Relaxed structures: P42/mnm RuIn3(001) on P42/nmc HfO2(001)

1 cell of RuIn3(001) on 4 of HfO2(001), with [010] along [100]; the film is strained by +1.7% and +1.7% in the plane and −1.6% along its normal. The learned potential PET-MAD placed the film on the substrate, for up to three pairs of terminations. DFT then relaxed up to 6 Å on each side of the interface, with the rest of the substrate held and the rest of the film rigid, and the same atoms of each slab alone.

The interface (28 Hf, 42 In, 56 O and 14 Ru atoms), relaxed in r2SCAN+rVV10:
140
Lattice="7.1284 0 0 0 7.1284 0 0 0 57.6" pbc="T T F"
O 1.755 0.008 6.777
O 5.319 0.008 6.777
O 1.755 3.572 6.777
O 5.319 3.572 6.777
Hf 1.76 1.789 7.721
Hf 5.324 1.789 7.721
Hf 1.76 5.354 7.721
Hf 5.324 5.354 7.721
O 3.543 1.791 8.655
O 7.107 1.791 8.655
O 3.543 5.355 8.655
O 7.107 5.355 8.655
O 1.761 0.007 9.386
O 5.325 0.007 9.386
O 1.761 3.571 9.386
O 5.325 3.571 9.386
Hf 3.541 0.001 10.359
Hf 7.105 0.001 10.359
Hf 3.541 3.565 10.359
Hf 7.105 3.565 10.359
O 3.56 1.783 11.358
O 7.124 1.783 11.358
O 3.56 5.347 11.358
O 7.124 5.347 11.358
O 1.784 0 11.956
O 5.348 0 11.956
O 1.784 3.564 11.956
O 5.348 3.564 11.956
Hf 1.782 1.782 12.969
Hf 5.346 1.782 12.969
Hf 1.782 5.346 12.969
Hf 5.346 5.346 12.969
O 0 1.782 14.008
O 3.564 1.782 14.008
O 0 5.346 14.008
O 3.564 5.346 14.008
O 1.782 0 14.507
O 5.346 0 14.507
O 1.782 3.564 14.507
O 5.346 3.564 14.507
Hf 0 0 15.545
Hf 3.564 0 15.545
Hf 0 3.564 15.545
Hf 3.564 3.564 15.545
O 0 1.782 16.584
O 3.564 1.782 16.584
O 0 5.346 16.584
O 3.564 5.346 16.584
O 1.782 0 17.083
O 5.346 0 17.083
O 1.782 3.564 17.083
O 5.346 3.564 17.083
Hf 1.782 1.782 18.122
Hf 5.346 1.782 18.122
Hf 1.782 5.346 18.122
Hf 5.346 5.346 18.122
O 7.127 1.643 19.095
O 3.556 5.205 19.109
O 0.001 5.449 19.136
O 3.573 1.892 19.156
O 1.713 3.545 19.68
O 5.273 7.118 19.689
O 1.884 0.028 19.779
O 5.438 3.583 19.787
Hf 7.098 0.043 20.618
Hf 3.522 3.609 20.623
Hf 0.042 3.643 20.831
Hf 3.597 0.102 20.871
O 0.118 1.783 21.65
O 3.836 5.33 21.696
O 0.406 5.466 21.667
O 3.827 1.931 21.751
O 5.532 0.026 22.329
O 1.982 3.579 22.372
O 2.25 0.107 22.608
O 5.834 3.648 22.62
Hf 5.854 1.772 23.342
Hf 1.853 5.379 23.339
Hf 5.339 5.432 23.357
Hf 2.372 1.937 23.52
O 0.455 1.503 24.34
O 3.668 5.442 24.344
O 0.04 5.655 24.26
O 4.15 1.781 24.362
In 1.946 3.933 26.101
In 0.229 7.121 26.081
In 3.393 6.58 27.673
In 6.688 2.896 27.859
Ru 0.916 5.398 27.968
Ru 5.863 0.382 28.145
In 5.775 5.308 29.598
In 0.913 0.493 29.68
In 4.395 1.826 29.802
In 2.26 4 29.79
Ru 2.22 1.808 31.516
In 6.895 2.937 31.521
Ru 4.442 4.026 31.515
In 3.383 6.489 31.475
In 4.428 1.82 33.193
In 2.242 4.044 33.182
In 0.89 0.451 33.391
In 5.793 5.394 33.392
Ru 5.802 0.497 35.081
In 6.914 2.923 35.084
Ru 0.883 5.358 35.083
In 3.342 6.487 35.085
In 0.89 0.451 36.772
In 5.8 5.392 36.776
In 4.43 1.819 36.967
In 2.244 4.044 36.983
Ru 2.204 1.819 38.664
In 6.899 2.917 38.666
Ru 4.472 4.03 38.666
In 3.351 6.495 38.664
In 2.242 4.044 40.348
In 4.428 1.82 40.359
In 0.89 0.451 40.557
In 5.793 5.394 40.559
Ru 5.802 0.497 42.247
Ru 0.883 5.358 42.248
In 6.914 2.923 42.25
In 3.342 6.487 42.251
In 0.89 0.451 43.939
In 5.8 5.392 43.942
In 4.43 1.819 44.133
In 2.244 4.044 44.149
Ru 2.218 1.804 45.79
In 6.893 2.928 45.826
Ru 4.453 4.04 45.792
In 3.351 6.485 45.855
In 4.435 1.833 47.491
In 2.215 3.964 47.505
In 0.902 0.485 47.661
In 5.785 5.37 47.715
Ru 0.877 5.419 49.189
Ru 5.75 0.561 49.353
In 3.445 5.999 49.528
In 6.887 3.027 49.571
In 3.736 1.59 50.73
In 0.861 0.339 50.873

The strained slab of P42/mnm RuIn3(001) alone (42 In and 14 Ru atoms), relaxed in r2SCAN+rVV10:
56
Lattice="7.1284 0 0 0 7.1284 0 0 0 38.4" pbc="T T F"
In 0.895 0.574 7.004
In 1.958 3.453 7.049
In 3.457 6.518 8.316
In 6.463 3.029 8.397
Ru 0.927 5.446 8.471
Ru 5.923 0.427 8.643
In 5.789 5.357 10.107
In 0.928 0.523 10.228
In 4.411 1.828 10.33
In 2.254 4.049 10.341
Ru 4.473 4.061 12.035
In 3.401 6.519 12.04
Ru 2.252 1.843 12.062
In 6.923 2.975 12.06
In 4.456 1.85 13.729
In 2.27 4.074 13.718
In 0.919 0.481 13.926
In 5.821 5.424 13.928
Ru 5.83 0.527 15.617
In 6.942 2.953 15.62
Ru 0.911 5.388 15.618
In 3.371 6.517 15.62
In 0.919 0.48 17.308
In 5.828 5.422 17.312
In 4.458 1.849 17.503
In 2.272 4.074 17.519
Ru 2.232 1.849 19.2
In 6.928 2.947 19.201
Ru 4.5 4.06 19.202
In 3.38 6.525 19.199
In 4.456 1.85 20.895
In 2.27 4.074 20.884
In 0.919 0.481 21.092
In 5.821 5.424 21.094
Ru 5.83 0.527 22.783
In 6.942 2.953 22.786
Ru 0.911 5.388 22.784
In 3.371 6.517 22.786
In 0.919 0.48 24.474
In 5.828 5.422 24.478
In 4.458 1.849 24.669
In 2.272 4.074 24.685
Ru 2.247 1.834 26.325
Ru 4.482 4.07 26.327
In 6.921 2.958 26.361
In 3.38 6.515 26.391
In 4.464 1.863 28.027
In 2.243 3.994 28.04
In 0.931 0.515 28.197
In 5.814 5.399 28.251
Ru 0.906 5.449 29.724
Ru 5.779 0.591 29.889
In 6.916 3.057 30.106
In 3.473 6.029 30.063
In 3.764 1.62 31.266
In 0.889 0.369 31.408

The interface (28 Hf, 42 In, 56 O and 14 Ru atoms), relaxed in r2SCAN+rVV10:
140
Lattice="7.1284 0 0 0 7.1284 0 0 0 57.6" pbc="T T F"
O 1.755 0.008 6.65
O 5.319 0.008 6.65
O 1.755 3.572 6.65
O 5.319 3.572 6.65
Hf 1.76 1.789 7.594
Hf 5.324 1.789 7.594
Hf 1.76 5.354 7.594
Hf 5.324 5.354 7.594
O 3.543 1.791 8.527
O 7.107 1.791 8.527
O 3.543 5.355 8.527
O 7.107 5.355 8.527
O 1.761 0.007 9.259
O 5.325 0.007 9.259
O 1.761 3.571 9.259
O 5.325 3.571 9.259
Hf 3.541 0.001 10.232
Hf 7.105 0.001 10.232
Hf 3.541 3.565 10.232
Hf 7.105 3.565 10.232
O 3.56 1.783 11.231
O 7.124 1.783 11.231
O 3.56 5.347 11.231
O 7.124 5.347 11.231
O 1.784 0 11.828
O 5.348 0 11.828
O 1.784 3.564 11.828
O 5.348 3.564 11.828
Hf 1.782 1.782 12.842
Hf 5.346 1.782 12.842
Hf 1.782 5.346 12.842
Hf 5.346 5.346 12.842
O 0 1.782 13.88
O 3.564 1.782 13.88
O 0 5.346 13.88
O 3.564 5.346 13.88
O 1.782 0 14.38
O 5.346 0 14.38
O 1.782 3.564 14.38
O 5.346 3.564 14.38
Hf 0 0 15.418
Hf 3.564 0 15.418
Hf 0 3.564 15.418
Hf 3.564 3.564 15.418
O 0 1.782 16.457
O 3.564 1.782 16.457
O 0 5.346 16.457
O 3.564 5.346 16.457
O 1.782 0 16.956
O 5.346 0 16.956
O 1.782 3.564 16.956
O 5.346 3.564 16.956
Hf 1.782 1.782 17.994
Hf 5.346 1.782 17.994
Hf 1.782 5.346 17.994
Hf 5.346 5.346 17.994
O 0.004 1.731 19.005
O 3.57 1.856 19.011
O 3.559 5.286 19
O 7.126 5.433 19.001
O 1.807 0.015 19.577
O 5.283 0.008 19.621
O 1.718 3.581 19.632
O 5.376 3.587 19.571
Hf 0.019 0.025 20.537
Hf 3.586 3.579 20.534
Hf 3.544 0.024 20.65
Hf 7.107 3.57 20.663
O 3.172 1.838 21.54
O 6.722 1.76 21.523
O 3.359 5.33 21.536
O 6.94 5.398 21.545
O 1.475 0.03 22.329
O 5.056 3.587 22.29
O 4.905 0.015 22.409
O 1.329 3.577 22.461
Hf 5.33 1.806 23.238
Hf 1.828 1.796 23.281
Hf 4.691 5.336 23.277
Hf 1.074 5.404 23.303
O 7.077 1.728 24.181
O 3.573 1.909 24.177
O 2.931 5.367 24.2
O 6.454 5.374 24.194
In 0.459 1.062 26.353
In 2.482 6.197 26.362
In 5.035 0.078 27.502
In 1.484 3.626 27.483
Ru 6.023 2.655 27.857
Ru 4.069 4.624 27.858
In 3.823 2.423 29.387
In 6.276 4.865 29.381
In 0.332 1.227 29.676
In 2.635 6.062 29.677
Ru 0.383 6.109 31.349
In 5.046 0.077 31.382
Ru 2.583 1.182 31.352
In 1.486 3.647 31.358
In 0.385 1.2 33.026
In 2.571 6.103 33.038
In 3.937 2.55 33.237
In 6.162 4.735 33.235
In 5.057 0.078 34.928
Ru 6.155 2.513 34.927
In 1.486 3.643 34.929
Ru 3.946 4.78 34.925
In 3.943 2.547 36.62
In 6.162 4.734 36.617
In 0.387 1.199 36.828
In 2.573 6.102 36.811
In 5.043 0.073 38.51
Ru 2.615 1.185 38.51
In 1.495 3.65 38.508
Ru 0.347 6.102 38.508
In 0.385 1.2 40.193
In 2.571 6.103 40.204
In 3.937 2.55 40.403
In 6.162 4.735 40.401
In 5.057 0.078 42.094
Ru 6.155 2.513 42.093
In 1.486 3.643 42.095
Ru 3.946 4.78 42.091
In 3.943 2.547 43.786
In 6.162 4.734 43.783
In 0.387 1.199 43.994
In 2.573 6.102 43.977
Ru 2.603 1.202 45.641
Ru 0.362 6.087 45.641
In 5.046 0.079 45.665
In 1.488 3.647 45.68
In 0.387 1.171 47.32
In 2.577 6.12 47.322
In 3.905 2.495 47.6
In 6.195 4.789 47.604
Ru 6.189 2.505 49.102
Ru 3.907 4.784 49.097
In 5.05 0.08 49.301
In 1.484 3.641 49.29
In 0.456 1.112 50.786
In 2.503 6.183 50.771

The strained slab of P42/mnm RuIn3(001) alone (42 In and 14 Ru atoms), relaxed in r2SCAN+rVV10:
56
Lattice="7.1284 0 0 0 7.1284 0 0 0 38.4" pbc="T T F"
In 0.413 1.182 6.843
In 2.561 6.162 6.847
In 5.053 0.107 8.393
In 1.489 3.67 8.394
Ru 6.13 2.595 8.565
Ru 3.976 4.748 8.565
In 3.901 2.515 10.114
In 6.208 4.827 10.113
In 0.387 1.203 10.348
In 2.591 6.14 10.349
Ru 2.603 1.222 12.047
Ru 0.376 6.122 12.047
In 5.052 0.103 12.078
In 1.493 3.673 12.055
In 0.392 1.224 13.717
In 2.578 6.128 13.728
In 3.943 2.575 13.927
In 6.169 4.76 13.925
In 5.064 0.103 15.619
Ru 6.162 2.538 15.617
In 1.493 3.667 15.619
Ru 3.952 4.805 15.616
In 3.95 2.572 17.311
In 6.169 4.759 17.307
In 0.394 1.224 17.518
In 2.58 6.127 17.502
In 5.05 0.097 19.2
Ru 2.622 1.21 19.201
In 1.502 3.675 19.198
Ru 0.354 6.127 19.199
In 0.392 1.224 20.883
In 2.578 6.128 20.894
In 3.943 2.575 21.093
In 6.169 4.76 21.091
In 5.064 0.103 22.785
Ru 6.162 2.538 22.783
In 1.493 3.667 22.785
Ru 3.952 4.805 22.782
In 3.95 2.572 24.477
In 6.169 4.759 24.473
In 0.394 1.224 24.684
In 2.58 6.127 24.668
Ru 2.609 1.226 26.331
Ru 0.369 6.112 26.331
In 5.052 0.104 26.355
In 1.495 3.672 26.37
In 0.393 1.196 28.01
In 2.584 6.145 28.012
In 3.912 2.52 28.29
In 6.202 4.814 28.294
Ru 6.196 2.53 29.792
Ru 3.914 4.809 29.788
In 5.057 0.104 29.991
In 1.491 3.666 29.98
In 0.463 1.137 31.477
In 2.51 6.208 31.462
